Relaxed crystal structures

CdAlPSe (R3m), relaxed in r2SCAN:
{"group": "R3m", "cell": {"a": 4.021, "c": 20.539}, "sites": [["Cd", "3a", 0, 0, 0], ["Al", "3a", 0, 0, 0.4886], ["P", "3a", 0, 0, 0.1225], ["Se", "3a", 0, 0, 0.6064]]}

CdAl4As3PSe (R3m), relaxed in r2SCAN:
{"group": "R3m", "cell": {"a": 4.018, "c": 50.052}, "sites": [["Cd", "3a", 0, 0, 0], ["Al", "3a", 0, 0, 0.1984], ["Al", "3a", 0, 0, 0.4007], ["Al", "3a", 0, 0, 0.5935], ["Al", "3a", 0, 0, 0.7995], ["As", "3a", 0, 0, 0.0515], ["P", "3a", 0, 0, 0.246], ["As", "3a", 0, 0, 0.45], ["As", "3a", 0, 0, 0.8488], ["Se", "3a", 0, 0, 0.6414]]}
